Relaxed point defects in YCoC6N6 (P63/mmc)

Each is one defect in a periodic cell, named by the atoms that it adds and removes. Nearby atoms may have rearranged, and its site needn't be the most stable one. Unless it was free, the lattice is the bulk crystal's, which may come from another functional.

One interstitial Al atom (AlC36Co6N36Y6, net moment 1 μB), relaxed in r2SCAN with the lattice free:
85
Lattice="-0.0373 -12.8548 0 11.0784 -6.395 0 0 0 13.03" pbc="T T T"
Co 11.064 -6.432 0
C 6.011 -13.585 1.077
C 8.643 -13.647 1.056
C 0.033 -11.4 1.118
C 7.367 -11.332 1.084
C 4.968 -7.207 1.069
C 9.727 -7.163 1.08
C 2.34 -7.125 1.054
C 3.73 -4.899 1.07
C 1.263 -0.885 1.058
N 9.451 -14.152 1.716
N 1.519 -7.574 1.737
N 2.041 -1.397 1.746
N 5.197 -14.042 1.762
N 0.107 -10.478 1.829
N 7.382 -10.399 1.771
N 5.756 -7.692 1.765
N 8.916 -7.619 1.769
N 3.764 -3.977 1.769
Al 2.14 -10.775 3.253
Y 7.348 -8.574 3.253
Y -0.004 -8.538 3.253
Y 3.689 -2.151 3.253
N 5.197 -14.042 4.744
N 0.107 -10.478 4.677
N 7.382 -10.399 4.735
N 5.756 -7.692 4.741
N 8.916 -7.619 4.737
N 3.764 -3.977 4.737
N 9.451 -14.152 4.79
N 1.519 -7.574 4.77
N 2.041 -1.397 4.761
C 6.011 -13.585 5.43
C 0.033 -11.4 5.389
C 7.367 -11.332 5.422
C 4.968 -7.207 5.438
C 9.727 -7.163 5.426
C 3.73 -4.899 5.437
C 1.263 -0.885 5.449
C 8.643 -13.647 5.45
C 2.34 -7.125 5.453
Co 7.335 -12.844 6.515
Co 3.683 -6.411 6.53
Co 11.064 -6.432 6.506
C 9.735 -18.47 7.582
C 7.308 -14.356 7.603
C 1.277 -12.15 7.592
C 6.031 -12.06 7.594
C 8.661 -12.102 7.597
C 3.638 -7.934 7.608
C 11.006 -7.932 7.609
C 5.016 -5.68 7.609
C 2.382 -5.623 7.609
N 8.947 -17.983 8.277
N 7.298 -15.29 8.288
N 2.078 -11.675 8.28
N 5.229 -11.585 8.282
N 9.474 -11.644 8.283
N 3.608 -8.874 8.285
N 10.982 -8.863 8.296
N 1.57 -5.153 8.288
N 5.832 -5.219 8.29
Y 7.345 -17.113 9.768
Y 3.636 -10.704 9.768
Y 11.032 -10.698 9.768
N 7.298 -15.29 11.248
N 10.982 -8.863 11.241
N 1.57 -5.153 11.248
N 5.832 -5.219 11.247
N 8.947 -17.983 11.26
N 2.078 -11.675 11.256
N 5.229 -11.585 11.254
N 9.474 -11.644 11.254
N 3.608 -8.874 11.251
C 7.308 -14.356 11.934
C 1.277 -12.15 11.944
C 6.031 -12.06 11.943
C 8.661 -12.102 11.94
C 3.638 -7.934 11.928
C 11.006 -7.932 11.927
C 5.016 -5.68 11.927
C 2.382 -5.624 11.927
C 9.735 -18.47 11.954
Co 7.335 -12.844 13.022
Co 3.683 -6.411 13.006
